Relaxed crystal structures

NbCrB4 (P6/mmm), relaxed in r2SCAN:
{"group": "P6/mmm", "cell": {"a": 3.046, "c": 6.434}, "sites": [["Cr", "1a", 0, 0, 0], ["Nb", "1b", 0, 0, 0.5], ["B", "4h", "1/3", "2/3", 0.2356]]}

ZrCrB4 (P6/mmm), relaxed in r2SCAN:
{"group": "P6/mmm", "cell": {"a": 3.099, "c": 6.526}, "sites": [["Cr", "1a", 0, 0, 0], ["Zr", "1b", 0, 0, 0.5], ["B", "4h", "1/3", "2/3", 0.2249]]}

Mo2CrB2 (P4/mbm), relaxed in PBEsol:
{"group": "P4/mbm", "cell": {"a": 5.781, "c": 3.095}, "sites": [["Cr", "2a", 0, 0, 0], ["Mo", "4h", 0.177, 0.677, 0.5], ["B", "4g", 0.3852, 0.8852, 0]]}

VCrAs2 (Pmn21), relaxed in PBEsol:
{"group": "Pmn2_1", "cell": {"a": 3.272, "b": 5.649, "c": 6.161}, "sites": [["Cr", "2a", 0, 0.7548, 0.2], ["V", "2a", 0, 0.2592, 0.3268], ["As", "2a", 0, 0.9452, 0.5862], ["As", "2a", 0, 0.4376, 0.9436]]}

VCrAs2 (Pnnm), relaxed in r2SCAN:
{"group": "Pnnm", "cell": {"a": 6.021, "b": 6.129, "c": 3.576}, "sites": [["V", "2a", 0, 0, 0], ["Cr", "2d", 0, 0.5, 0.5], ["As", "4g", 0.2491, 0.3359, 0]]}

V2CrP3 (P6322), relaxed in PBEsol:
{"group": "P6_322", "cell": {"a": 5.298, "c": 6.173}, "sites": [["Cr", "2c", "1/3", "2/3", 0.25], ["V", "2d", "1/3", "2/3", 0.75], ["V", "2b", 0, 0, 0.25], ["P", "6g", 0.3359, 0, 0]]}

VCrPt2 (P4/mmm), relaxed in PBEsol:
{"group": "P4/mmm", "cell": {"a": 2.677, "c": 7.66}, "sites": [["Cr", "1a", 0, 0, 0], ["V", "1b", 0, 0, 0.5], ["Pt", "2h", 0.5, 0.5, 0.2525]]}

VCrIr6 (Fm-3m), relaxed in PBEsol:
{"group": "Fm-3m", "cell": {"a": 7.571}, "sites": [["Cr", "4a", 0, 0, 0], ["V", "4b", 0.5, 0.5, 0.5], ["Ir", "24d", 0, 0.25, 0.25]]}

VCrRh6 (Fm-3m), relaxed in r2SCAN:
{"group": "Fm-3m", "cell": {"a": 7.558}, "sites": [["Cr", "4a", 0, 0, 0], ["V", "4b", 0.5, 0.5, 0.5], ["Rh", "24d", 0, 0.25, 0.25]]}

VCrRh6 (P4/mmm), relaxed in r2SCAN:
{"group": "P4/mmm", "cell": {"a": 3.779, "c": 7.559}, "sites": [["Cr", "1a", 0, 0, 0], ["V", "1b", 0, 0, 0.5], ["Rh", "1c", 0.5, 0.5, 0], ["Rh", "1d", 0.5, 0.5, 0.5], ["Rh", "4i", 0, 0.5, 0.2529]]}

VCrRh6 (P63/mmc), relaxed in r2SCAN:
{"group": "P6_3/mmc", "cell": {"a": 5.356, "c": 8.672}, "sites": [["Cr", "2a", 0, 0, 0], ["V", "2c", "1/3", "2/3", 0.25], ["Rh", "6g", 0.5, 0, 0], ["Rh", "6h", 0.8345, 0.669, 0.25]]}

VCrRh6 (P-6m2), relaxed in r2SCAN:
{"group": "P-6m2", "cell": {"a": 5.387, "c": 4.28}, "sites": [["Cr", "1c", "1/3", "2/3", 0], ["V", "1f", "2/3", "1/3", 0.5], ["Rh", "3j", 0.8329, 0.1671, 0], ["Rh", "3k", 0.1686, 0.8314, 0.5]]}

VCrRh6 (Pmmn), relaxed in r2SCAN:
{"group": "Pmmn", "origin": 2, "cell": {"a": 5.391, "b": 4.284, "c": 9.331}, "sites": [["Cr", "2a", 0.25, 0.25, 0.9168], ["V", "2b", 0.25, 0.75, 0.5833], ["Rh", "2b", 0.25, 0.75, 0.0827], ["Rh", "2a", 0.25, 0.25, 0.418], ["Rh", "4f", -0.004, 0.25, 0.1677], ["Rh", "4f", 0, 0.25, 0.6641]]}
